Relaxed surfaces of Ta2Ni2Mg2O9 (P-3c1)

Miller indices refer to the conventional cell with roughly a = 5.2 Å, c = 13.9 Å. A slab's termination, or an adsorbate's site, needn't be the most stable one. Unless it was free, the lattice is the bulk crystal's, which may come from another functional.

A (0001) slab (4 Mg, 4 Ni, 18 O and 4 Ta atoms), relaxed in r2SCAN+U:
30
Lattice="5.145 0 0 -2.5725 4.4557 0 0 0 28.5164" pbc="T T F"
Ni 0 2.97 7.987
O 1.697 0.087 8.463
O 4.221 1.426 8.463
O 1.799 2.942 8.463
Ta 0 0 9.289
Mg 2.572 1.485 9.808
O 3.649 0.009 10.766
O 0.755 1.291 10.766
O 3.313 3.156 10.766
Mg 0 2.97 11.608
Ta 0 0 12.272
O -0.754 1.546 13.083
O 1.611 3.029 13.083
O -0.856 4.336 13.083
Ni 2.572 1.485 14.082
Ni 0 2.97 14.435
O 3.429 0.12 15.435
O 0.962 1.426 15.435
O 3.327 2.91 15.435
Ta 0 0 16.245
Mg 2.572 1.485 16.91
O -0.74 1.3 17.752
O 1.817 3.165 17.752
O -1.077 4.447 17.752
Mg 0 2.97 18.71
Ta 0 0 19.228
O 0.773 1.513 20.054
O -1.649 3.029 20.054
O 0.875 4.369 20.054
Ni 2.572 1.485 20.53

A (10-12) slab (12 Mg, 12 Ni, 54 O and 12 Ta atoms), relaxed in r2SCAN+U:
90
Lattice="5.145 0 0 0 16.5596 0 0 0 27.3113" pbc="T T F"
O 1.588 5.247 7.545
O 0.985 13.527 7.545
Mg 0.015 6.122 8.276
Mg 2.557 14.402 8.276
O 4.26 4.32 8.598
O 3.458 12.6 8.598
O 3.454 6.971 8.821
O 4.263 15.251 8.821
Ta 2.596 5.109 9.051
Ta 5.121 13.389 9.051
Ni 0.035 2.904 9.555
Ni 2.537 11.183 9.555
O 0.722 1.036 9.854
O 1.108 6.439 9.882
O 1.851 9.316 9.854
O 1.464 14.719 9.882
O 1.822 3.57 10.007
O 0.75 11.85 10.007
Ni 2.466 1.732 10.626
Ta 2.603 7.706 10.557
Ni 0.107 10.012 10.626
Ta 5.114 15.985 10.557
O 3.312 5.732 11.015
O 4.406 14.012 11.015
O 3.405 0.052 11.195
O 4.137 2.801 11.245
O 4.313 8.331 11.195
O 3.581 11.08 11.245
Mg 0.005 6.373 11.562
Mg 2.567 14.653 11.562
Mg 2.545 4.191 11.972
Mg 0.028 12.471 11.972
O 1.652 7.642 12.266
O 0.92 15.922 12.266
O 1.709 2.162 12.418
O 0.863 10.441 12.418
O 0.691 4.721 12.557
O 1.881 13.001 12.557
Ta 5.106 2.738 12.905
Ta 2.612 11.018 12.905
Ni 2.54 0.415 13.168
Ni 0.033 8.695 13.168
O 4.371 6.837 13.569
O 3.346 15.117 13.569
O 4.371 1.218 13.743
O 3.634 4.028 13.656
O 3.346 9.498 13.743
O 4.083 12.307 13.656
Ni 2.54 7.641 14.143
Ni 0.033 15.92 14.143
Ta 5.106 5.317 14.407
Ta 2.612 13.597 14.407
O 0.691 3.334 14.755
O 1.881 11.614 14.755
O 1.709 5.894 14.894
O 0.863 14.173 14.894
O 1.652 0.413 15.045
O 0.92 8.693 15.045
Mg 2.544 3.864 15.339
Mg 0.028 12.144 15.339
Mg 0.005 1.682 15.749
Mg 2.567 9.962 15.749
O 4.137 5.255 16.067
O 3.405 8.004 16.117
O 3.581 13.534 16.067
O 4.313 16.283 16.117
O 3.312 2.324 16.297
O 4.406 10.603 16.297
Ni 2.466 6.323 16.686
Ni 0.107 14.603 16.686
Ta 2.603 0.35 16.754
Ta 5.114 8.63 16.754
O 1.822 4.486 17.305
O 0.75 12.765 17.305
O 1.108 1.616 17.43
O 1.464 9.896 17.43
O 0.722 7.019 17.458
O 1.851 15.299 17.458
Ni 0.035 5.152 17.756
Ni 2.537 13.432 17.756
Ta 2.596 2.946 18.261
Ta 5.121 11.226 18.261
O 3.454 1.084 18.491
O 4.263 9.364 18.491
O 4.26 3.735 18.714
O 3.458 12.015 18.714
Mg 0.015 1.933 19.035
Mg 2.557 10.213 19.035
O 1.588 2.808 19.767
O 0.985 11.088 19.767

A (10-10) slab (12 Mg, 12 Ni, 54 O and 12 Ta atoms), relaxed in r2SCAN+U:
90
Lattice="5.145 0 0 0 13.9574 0 0 0 26.9065" pbc="T T F"
O 3.569 5.81 7.473
O 1.576 12.789 7.473
O 3.83 1.341 7.578
O 1.315 8.32 7.578
O 1.903 3.478 7.72
Ni 5.133 6.851 7.744
O 3.242 10.457 7.72
Ni 0.012 13.83 7.744
Mg 0.134 2.724 7.763
Mg 5.011 9.702 7.763
O 0.985 1.184 8.856
Ta 2.669 5.005 8.858
O 4.16 8.163 8.856
Ta 2.476 11.984 8.858
Ta 2.708 2.015 8.992
Ta 2.437 8.993 8.992
O 4.144 3.54 9.056
O 0.939 5.832 9.105
O 1.001 10.519 9.056
O 4.206 12.811 9.105
O 1.9 3.462 10.264
O 3.245 10.441 10.264
O 3.546 5.801 10.401
O 1.599 12.78 10.401
Ni 0.036 0.157 10.511
Mg 0.089 4.359 10.52
Ni 5.109 7.136 10.511
Mg 5.056 11.337 10.52
O 3.401 1.18 10.551
O 1.744 8.159 10.551
O 0.768 5.796 11.909
Ni 2.569 6.789 11.949
O 4.377 12.775 11.909
Ni 2.576 13.768 11.949
O 0.991 1.173 12.014
Mg 2.601 2.675 11.959
O 4.154 8.151 12.014
Mg 2.544 9.654 11.959
O 4.439 3.488 12.17
O 0.706 10.467 12.17
O 3.447 1.175 13.335
O 1.698 8.154 13.335
Ta 0.016 1.985 13.431
Ta 5.129 8.964 13.431
O 1.513 3.49 13.453
Ta 0.016 4.994 13.475
O 3.632 10.468 13.453
Ta 5.129 11.973 13.475
O 3.447 5.804 13.571
O 1.698 12.783 13.571
O 4.439 3.491 14.736
O 0.706 10.47 14.736
Mg 2.601 4.304 14.947
O 0.991 5.806 14.892
Mg 2.544 11.282 14.947
O 4.154 12.785 14.892
Ni 2.57 0.19 14.958
O 0.768 1.183 14.997
Ni 2.575 7.169 14.958
O 4.377 8.162 14.997
Mg 0.089 2.62 16.387
O 3.401 5.798 16.356
Ni 0.036 6.821 16.396
Mg 5.056 9.599 16.387
O 1.744 12.777 16.356
Ni 5.109 13.8 16.396
O 3.546 1.178 16.505
O 1.599 8.157 16.505
O 1.9 3.517 16.642
O 3.245 10.495 16.642
O 0.939 1.147 17.801
O 4.206 8.125 17.801
O 4.144 3.439 17.851
Ta 2.708 4.964 17.915
O 1.001 10.417 17.851
Ta 2.437 11.943 17.915
Ta 2.669 1.973 18.05
O 0.985 5.795 18.05
Ta 2.476 8.952 18.05
O 4.16 12.773 18.05
Mg 0.134 4.255 19.143
Mg 5.011 11.234 19.143
Ni 5.133 0.127 19.162
O 1.903 3.5 19.186
Ni 0.012 7.106 19.162
O 3.242 10.479 19.186
O 3.83 5.638 19.329
O 1.315 12.616 19.329
O 3.569 1.168 19.434
O 1.576 8.147 19.434

A (10-11) slab (12 Mg, 12 Ni, 54 O and 12 Ta atoms), relaxed in r2SCAN+U:
90
Lattice="5.145 0 0 2.5725 14.6513 0 0 0 29.6443" pbc="T T F"
O 3.584 0.183 7.583
Mg 5.149 1.229 8.073
O 1.719 2.174 8.369
O 3.505 4.531 8.772
O 3.48 14.203 8.816
Ta 2.565 0.444 9.069
Ni 5.079 5.45 9.305
O 4.071 1.876 9.579
O 1.292 6.935 9.584
Ta 2.609 3.325 9.839
Ni 2.532 13.14 10.104
Mg 5.004 8.212 10.16
O 0.902 4.122 10.34
O 3.253 8.982 10.356
O 5.896 13.871 10.409
O 4.139 6.44 10.744
O 1.84 1.535 10.81
O 6.943 11.431 10.855
Ta 2.418 7.197 11.103
Mg 5.176 2.303 11.205
O 3.519 3.7 11.545
Ni 5.225 12.303 11.451
O 6.168 8.692 11.604
O 3.56 13.461 11.782
Ta 2.562 10.087 11.947
Ni 5.095 4.956 12.029
Mg 2.602 0.351 12.156
O 1.738 5.965 12.374
O 4.281 10.796 12.387
O 4.447 0.999 12.598
O 3.261 8.226 12.78
O 0.752 3.29 13.019
O 6.006 13.144 13.083
Ni 2.568 4.203 13.308
Mg 5.099 8.997 13.27
Ta 2.605 13.859 13.396
O 6.769 10.412 13.615
O 1.509 0.613 13.832
O 4.153 5.486 13.774
Mg 2.552 6.933 14.14
Ni 5.171 11.658 14.233
Ta 5.157 2.068 14.267
O 3.436 2.782 14.602
O 5.851 7.65 14.585
O 3.355 12.588 14.6
O 1.709 5.096 15.043
O 4.363 9.941 15.045
O 4.44 0.227 15.06
Ta 5.133 5.81 15.378
Ni 2.547 10.871 15.412
Mg 2.593 0.944 15.505
O 3.636 7.264 15.813
O 0.992 2.391 15.871
O 6.094 12.116 16.03
Ta 5.113 8.67 16.25
Ni 2.578 3.674 16.336
Mg 2.619 13.532 16.375
O 4.393 4.587 16.625
O 1.712 9.384 16.562
O 4.457 14.303 16.865
O 5.843 6.878 17.047
O 3.408 1.912 17.27
O 3.437 11.733 17.258
Mg 2.543 7.526 17.489
Ni 5.195 2.921 17.615
Ta 5.156 12.441 17.699
O 4.158 9.068 17.863
O 6.695 13.836 18.041
O 1.626 4.177 18.1
Ni 2.493 10.225 18.194
Mg 5.114 5.574 18.44
Ta 2.727 0.68 18.542
O 3.305 6.342 18.835
O 5.92 11.097 18.79
O 1.007 1.437 18.9
O 1.821 8.658 19.237
O 4.243 3.756 19.304
O 4.465 13.547 19.289
Ni 5.186 9.389 19.542
Mg 2.714 14.316 19.484
Ta 2.537 4.552 19.805
O 3.853 0.943 20.06
O 1.074 6.001 20.066
Ni 5.211 2.428 20.339
Ta 2.579 7.433 20.576
O 4.237 8.325 20.829
O 1.641 3.346 20.873
O 3.426 5.703 21.276
Mg 5.141 6.648 21.572
O 1.56 7.694 22.063
